Relaxed structures: P42/mnm MgSb2O6(100) on P213 RuSi(100)

1 cell of MgSb2O6(100) on 2 of RuSi(100), with [010] along [010]; the film is strained by +1.6% and +1.1% in the plane and −1.3% along its normal. The learned potential PET-MAD placed the film on the substrate, for up to three pairs of terminations. DFT then relaxed up to 6 Å on each side of the interface, with the rest of the substrate held and the rest of the film rigid, and the same atoms of each slab alone.

The interface (8 Mg, 48 O, 40 Ru, 16 Sb and 40 Si atoms), relaxed in r2SCAN+rVV10:
152
Lattice="4.7012 0 0 0 9.4023 0 0 0 56" pbc="T T F"
Ru 0.489 2.013 7.298
Si 2.884 2.802 7.329
Ru 0.489 6.714 7.298
Si 2.884 7.503 7.329
Si 0.423 4.338 8.025
Si 0.423 9.039 8.025
Ru 2.851 0.481 8.18
Ru 2.851 5.182 8.18
Si 4.277 1.938 9.519
Ru 1.84 2.915 9.513
Si 4.277 6.639 9.519
Ru 1.84 7.616 9.513
Si 1.954 0.434 10.393
Si 1.954 5.135 10.393
Ru 4.151 4.15 10.532
Ru 4.151 8.851 10.532
Ru 0.548 1.786 11.752
Ru 0.548 6.488 11.752
Si 2.766 2.766 11.904
Si 2.766 7.467 11.904
Si 0.413 4.288 12.724
Si 0.413 8.99 12.724
Ru 2.915 0.565 12.876
Ru 2.915 5.266 12.876
Ru 1.786 2.915 14.097
Ru 1.786 7.616 14.097
Si 4.288 1.938 14.249
Si 4.288 6.639 14.249
Si 1.938 0.413 15.074
Si 1.938 5.114 15.074
Ru 4.136 4.136 15.226
Ru 4.136 8.838 15.226
Ru 0.565 1.786 16.448
Ru 0.565 6.487 16.448
Si 2.763 2.763 16.6
Si 2.763 7.465 16.6
Si 0.413 4.288 17.425
Si 0.413 8.99 17.425
Ru 2.915 0.565 17.577
Ru 2.915 5.266 17.577
Ru 1.786 2.915 18.798
Ru 1.786 7.616 18.798
Si 4.288 1.938 18.95
Si 4.288 6.639 18.95
Si 1.938 0.413 19.776
Si 1.938 5.114 19.776
Ru 4.136 4.136 19.928
Ru 4.136 8.838 19.928
Ru 0.565 1.786 21.149
Ru 0.565 6.487 21.149
Si 2.763 2.763 21.301
Si 2.763 7.465 21.301
Si 0.413 4.288 22.126
Si 0.413 8.99 22.126
Ru 2.915 0.565 22.278
Ru 2.915 5.266 22.278
Ru 1.786 2.915 23.499
Ru 1.786 7.616 23.499
Si 4.288 1.938 23.651
Si 4.288 6.639 23.651
Si 1.941 0.414 24.473
Si 1.936 5.116 24.487
Ru 4.132 4.13 24.641
Ru 4.137 8.844 24.618
Ru 0.575 1.779 25.848
Ru 0.526 6.514 25.832
Si 2.765 2.76 25.996
Si 2.747 7.485 25.98
Si 0.445 4.3 26.82
Si 0.431 8.981 26.808
Ru 2.916 0.562 26.966
Ru 2.836 5.275 26.957
Ru 1.837 2.87 28.195
Si 4.262 6.666 28.217
Ru 1.812 7.617 28.186
Si 4.426 1.821 28.338
Ru 4.191 4.122 29.075
Si 1.586 5.319 29.114
Si 1.779 0.484 29.187
Ru 4.246 8.889 29.213
O 2.309 4.064 29.957
O 1.813 6.624 30.169
O 2.852 0.595 30.44
Sb 0.106 7.322 31.332
Mg 4.554 0.905 31.589
Sb 4.691 4.024 31.551
O 0.914 2.477 32.374
O 0.683 5.679 32.393
O 0.924 8.776 32.407
O 3.182 3.981 32.846
O 3.233 7.321 32.795
O 3.253 0.969 33.038
Mg 2.325 5.679 33.764
Sb 2.336 8.756 33.812
Sb 2.291 2.495 33.858
O 1.419 0.926 34.708
O 1.351 4.034 34.678
O 1.389 7.26 34.72
O 3.734 2.583 35.202
O 3.78 5.647 35.21
O 3.746 8.722 35.199
Mg 4.66 0.951 36.114
Sb 4.66 4.082 36.114
Sb 4.661 7.223 36.114
O 0.876 2.57 37.033
O 0.839 5.652 37.003
O 0.877 8.736 37.031
O 3.19 0.951 37.52
O 3.227 4.034 37.49
O 3.228 7.271 37.491
Sb 2.31 2.522 38.408
Mg 2.31 5.652 38.408
Sb 2.309 8.783 38.408
O 1.429 0.951 39.297
O 1.392 4.035 39.326
O 1.391 7.27 39.325
O 3.742 2.57 39.785
O 3.78 5.653 39.814
O 3.743 8.734 39.785
Mg 4.66 0.951 40.702
Sb 4.66 4.082 40.702
Sb 4.661 7.223 40.703
O 0.876 2.57 41.621
O 0.839 5.652 41.591
O 0.877 8.736 41.619
O 3.19 0.951 42.108
O 3.227 4.034 42.078
O 3.228 7.271 42.079
Sb 2.31 2.522 42.997
Mg 2.31 5.652 42.996
Sb 2.309 8.783 42.996
O 1.427 0.952 43.88
O 1.389 4.037 43.916
O 1.388 7.269 43.914
O 3.727 2.572 44.394
O 3.788 5.654 44.424
O 3.727 8.734 44.394
Mg 4.635 0.951 45.277
Sb 4.672 4.087 45.308
Sb 4.673 7.218 45.308
O 0.911 2.539 46.166
O 0.894 5.653 46.204
O 0.912 8.766 46.164
O 3.354 4.009 46.764
O 3.355 7.296 46.766
O 3.307 0.951 46.862
Sb 2.223 2.525 47.604
Sb 2.221 8.778 47.604
Mg 2.247 5.652 47.749
O 1.502 0.951 48.584
O 1.726 3.943 48.708
O 1.722 7.36 48.708

The strained slab of P42/mnm MgSb2O6(100) alone (8 Mg, 48 O and 16 Sb atoms), relaxed in r2SCAN+rVV10:
72
Lattice="4.7012 0 0 0 9.4023 0 0 0 32" pbc="T T F"
O 4.031 2.746 6.855
O 4.031 8.705 6.856
O 3.782 5.726 7.011
Mg 4.55 1.025 7.804
Sb 4.526 4.156 7.962
Sb 4.527 7.296 7.962
O 0.914 5.725 8.7
O 0.961 2.679 8.801
O 0.962 8.773 8.801
O 3.192 1.024 9.355
O 3.225 4.13 9.402
O 3.225 7.321 9.402
Sb 2.276 2.59 10.252
Mg 2.245 5.726 10.281
Sb 2.276 8.861 10.253
O 1.392 1.024 11.133
O 1.331 4.103 11.169
O 1.331 7.348 11.169
O 3.691 2.643 11.643
O 3.691 8.808 11.643
O 3.734 5.726 11.679
Mg 4.616 1.025 12.557
Sb 4.616 4.155 12.557
Sb 4.617 7.296 12.558
O 0.795 5.726 13.446
O 0.832 2.643 13.476
O 0.833 8.809 13.474
O 3.183 4.107 13.934
O 3.184 7.345 13.934
O 3.146 1.025 13.963
Sb 2.266 2.596 14.852
Mg 2.266 5.726 14.851
Sb 2.265 8.856 14.851
O 1.385 1.025 15.74
O 1.348 4.108 15.77
O 1.347 7.344 15.768
O 3.697 2.644 16.229
O 3.699 8.808 16.228
O 3.736 5.726 16.257
Mg 4.616 1.025 17.145
Sb 4.616 4.155 17.145
Sb 4.617 7.296 17.146
O 0.795 5.726 18.035
O 0.832 2.643 18.064
O 0.833 8.809 18.062
O 3.183 4.107 18.522
O 3.184 7.345 18.523
O 3.146 1.025 18.551
Sb 2.266 2.596 19.44
Mg 2.266 5.726 19.439
Sb 2.265 8.856 19.44
O 1.383 1.025 20.323
O 1.345 4.11 20.36
O 1.344 7.342 20.358
O 3.682 2.645 20.837
O 3.682 8.807 20.837
O 3.744 5.727 20.867
Mg 4.591 1.025 21.721
Sb 4.628 4.161 21.751
Sb 4.629 7.292 21.752
O 0.867 2.613 22.61
O 0.85 5.726 22.648
O 0.868 8.839 22.608
O 3.31 4.082 23.207
O 3.311 7.37 23.209
O 3.263 1.025 23.305
Sb 2.178 2.599 24.047
Sb 2.177 8.851 24.047
Mg 2.203 5.726 24.192
O 1.458 1.025 25.027
O 1.681 4.017 25.152
O 1.678 7.433 25.151
